Relaxed crystal structures

NbB3 (C2/c), relaxed in r2SCAN:
{"group": "C2/c", "cell": {"a": 5.347, "b": 3.077, "c": 16.852, "beta": 93.36}, "sites": [["Nb", "8f", 0.0177, 0.0436, 0.3485], ["B", "8f", 0.1175, 0.4568, 0.55], ["B", "8f", 0.1671, 0.4568, 0.75], ["B", "8f", 0.2098, 0.44, 0.9502]]}

NbPdB (Cmcm), relaxed in r2SCAN:
{"group": "Cmcm", "cell": {"a": 3.387, "b": 14.253, "c": 3.106}, "sites": [["Nb", "4c", 0, 0.0901, 0.25], ["Pd", "4c", 0, 0.3027, 0.25], ["B", "4c", 0, 0.4696, 0.25]]}
